Relaxed point defects in Si3TiNbSb (Cmcm)

Each is one defect in a periodic cell, named by the atoms that it adds and removes. Nearby atoms may have rearranged, and its site needn't be the most stable one. Unless it was free, the lattice is the bulk crystal's, which may come from another functional.

One interstitial H atom (HNb4Sb4Si12Ti4), relaxed in r2SCAN with the lattice free:
25
Lattice="5.4036 14.9805 -0.0084 -9.0063 -14.9784 -3.6167 7.2045 29.9592 3.6083" pbc="T T T"
Nb -5.402 -5.299 -2.725
Ti -3.604 1.368 -2.734
Si -1.789 3.314 -2.735
H -3.603 4.773 -1.348
Si -1.807 0.765 -0.909
Si -0.002 3.322 -0.909
Nb -1.809 5.313 -0.926
Sb -1.806 8.502 -0.924
Sb 1.809 8.502 -0.924
Si -0.001 11.667 -0.922
Ti 1.802 13.618 -0.921
Si 0.005 15.746 -0.917
Si 1.797 18.144 -0.909
Sb 5.403 21.595 0.847
Si 1.804 11.669 0.89
Si 3.602 14.173 0.893
Ti 1.799 16.329 0.911
Si 3.589 18.293 0.881
Sb 1.799 21.533 0.893
Nb 5.405 24.67 0.877
Si 3.602 26.649 0.882
Si 5.403 29.152 0.884
Si 5.403 26.645 2.695
Ti 7.205 28.598 2.696
Nb 9.011 35.271 2.682
